Relaxed structures: amorphous Al58Sc34Hf8 oxide

A learned potential made each cell by melting and quenching, and DFT then relaxed it at 0 K.

A cell of the glass, with its volume free (Al23Hf3O60Sc13), relaxed in r2SCAN+rVV10:
99
Lattice="10.3547 0 0 0 10.3547 0 0 0 10.3547" pbc="T T T"
O 10.192 2.327 0.159
Al 6.82 0.239 0.48
O 4.584 7.55 0.542
Al 6.26 3.256 0.595
O 2.309 0.05 0.711
O 7.465 1.847 0.895
O 3.836 4.987 1.019
Sc 8.316 5.778 0.987
O 5.215 10.309 1.134
Al 9.333 9.029 1.276
O 7.665 9.43 1.463
O 4.963 2.553 1.639
O 1.951 7.335 1.607
Al 0.168 3.167 1.662
O 9.715 7.356 1.702
O 1.768 2.348 1.835
Al 3.554 6.602 1.756
O 7.276 4.01 2.008
O 10.269 4.858 1.999
Al 1.578 0.523 2.172
Sc 6.129 8.158 2.335
O 0.027 10.018 2.339
O 7.044 6.417 2.461
Al 5.099 1.009 2.671
Sc 3.551 3.638 2.711
Al 7.765 2.417 2.761
O 9.558 2.385 2.969
Hf 0.687 6.496 3.08
O 4.361 7.34 3.171
O 6.808 1.06 3.332
O 2.645 5.522 3.264
Al 6.759 4.972 3.466
O 2.22 0.134 3.726
O 5.023 9.873 3.683
O 5.051 4.748 3.752
O 4.272 2.036 4.006
O 1.762 3.15 4.338
O 7.208 3.253 4.33
O 6.885 8.372 4.27
Al 4.042 6.032 4.432
Sc 0.252 9.612 4.391
Al 0.093 2.5 4.472
O 9.667 7.698 4.487
O 1.651 7.978 4.502
Sc 3.543 8.855 4.534
Al 6.849 10.102 4.558
O 0.599 5.596 4.949
O 7.604 5.577 4.971
O 8.66 10.213 5.008
Sc 2.757 1.48 5.271
O 0.621 1.195 5.548
Sc 5.696 2.337 5.548
Al 1.824 4.489 5.5
Sc 7.982 7.406 5.534
O 9.517 3.26 5.698
Al 7.999 4.046 5.701
O 3.439 5.029 5.845
O 4.225 7.336 5.758
Al 0.516 7.217 5.871
O 6.202 0.411 6.167
O 3.068 10.011 6.185
O 4.084 2.34 6.695
O 0.253 9.104 6.653
Al 9.065 10.104 6.716
O 6.835 3.569 6.919
O 1.309 3.753 7.006
Al 3.464 6.376 7.032
O 9.477 6.61 7.027
Al 0.027 2.389 7.144
O 1.71 6.645 7.115
O 7.825 8.908 7.267
O 9.021 1.229 7.586
Hf 1.896 9.844 7.726
Al 6.363 9.891 7.759
Hf 0.303 5.256 8.122
O 6.688 6.209 8.088
O 1.103 1.247 8.175
O 9.53 3.611 8.263
Al 4.106 2.316 8.442
Al 6.57 4.476 8.405
O 4.185 5.958 8.622
O 5.309 8.745 8.612
Sc 8.413 7.511 8.776
O 3.558 0.679 8.87
O 6.936 0.531 9.113
O 2.269 8.521 9.131
O 5.423 3.262 9.224
Sc 8.54 2.23 9.332
O 2.877 3.242 9.321
Al 5.575 7.111 9.335
O 1.643 5.603 9.61
O 9.584 6.153 9.638
Al 3.233 4.903 9.736
O 7.519 4.167 9.903
O 9.729 8.85 9.89
Sc 1.797 1.728 10.009
Sc 3.867 9.424 10.16
O 7.143 7.188 10.307
Sc 0.887 7.424 10.282

A cell of the glass, with its volume free (Al23Hf4O62Sc13), relaxed in r2SCAN+rVV10:
102
Lattice="10.4859 0 0 0 10.4859 0 0 0 10.4859" pbc="T T T"
O 9.128 0.801 0.363
O 1.524 1.044 0.447
O 6.354 6.353 0.417
O 3.498 9.581 0.423
O 10.309 6.526 0.544
O 9.489 3.945 0.615
O 8.484 8.617 0.684
O 4.389 2.358 0.883
O 1.879 4.085 0.948
O 6.314 0.189 0.972
Al 2.606 2.415 0.975
Al 0.348 4.959 1.183
Al 7.969 10.178 1.248
Al 5.764 3.339 1.326
Al 0.056 1.041 1.446
O 4.376 7.322 1.708
Hf 10.302 8.175 1.714
O 7.112 2.503 2.03
Al 8.669 3.313 2.08
Al 5.801 6.396 2.126
O 5.232 4.669 2.424
O 1.615 7.637 2.376
Sc 3.208 8.876 2.383
O 10.259 10.09 2.39
O 10.07 2.323 2.575
O 2.424 2.112 2.73
O 0.468 5.174 2.931
O 7.637 9.886 2.986
Sc 6.227 0.911 3.072
O 8.268 4.686 3.056
O 9.258 7.557 3.362
O 4.642 10.151 3.409
O 6.564 7.115 3.529
O 2.028 9.915 3.677
Sc 1.061 3.251 3.787
Al 4.404 4.079 3.926
Sc 2.124 6.388 3.853
Al 7.811 8.45 4.062
O 4.812 2.372 4.183
O 2.747 4.489 4.168
Sc 3.075 0.961 4.292
Hf 9.382 5.662 4.287
O 3.746 7.66 4.282
Sc 0.208 10.32 4.454
O 7.168 1.367 4.765
Al 4.783 9.025 4.757
O 1.24 1.545 4.964
O 10.199 4.001 5.233
O 0.828 6.527 5.32
O 5.229 4.692 5.399
O 6.452 8.837 5.363
O 8.958 9.256 5.407
Sc 5.981 6.62 5.537
O 8.005 6.309 5.682
Hf 5.98 2.683 5.995
O 3.848 9.754 5.997
O 1.036 9.704 6.237
Hf 7.705 0.157 6.268
O 9.61 1.214 6.289
O 7.705 3.15 6.574
O 5.787 0.807 6.827
Al 1.009 1.088 6.799
Al 9.494 3.031 6.753
O 4.227 6.945 6.784
Sc 2.598 8.292 6.776
O 2.914 1.401 6.924
Sc 0.837 5.279 6.919
O 0.951 2.936 7.228
O 9.457 4.804 7.44
Al 4.512 5.276 7.423
Sc 9.996 8.957 7.396
Al 4.156 0.217 7.496
O 2.751 4.789 7.463
Al 8.129 5.958 7.459
Al 2.708 2.993 7.626
O 6.34 5.694 7.638
O 4.752 3.301 7.659
O 0.912 7.435 7.837
O 8.615 7.589 8.021
O 8.428 10.277 8.18
O 2.982 9.519 8.378
O 0.562 0.341 8.514
O 9.271 2.639 8.667
O 4.771 0.851 9.105
Al 9.427 0.962 9.079
O 0.619 5.152 9.202
Al 9.451 4.293 9.3
O 4.529 5.484 9.294
O 8.081 5.474 9.326
Al 4.754 2.567 9.433
O 2.961 2.866 9.41
Al 6.33 5.177 9.487
Al 0.811 7.109 9.608
O 5.804 8.687 9.569
Sc 2.561 4.892 9.695
Sc 7.577 7.697 9.749
Al 1.89 10.069 9.767
O 6.144 3.539 10.083
O 2.47 6.827 10.064
Sc 4.329 7.421 10.221
O 0.705 8.819 10.286
Al 5.119 10.15 10.33
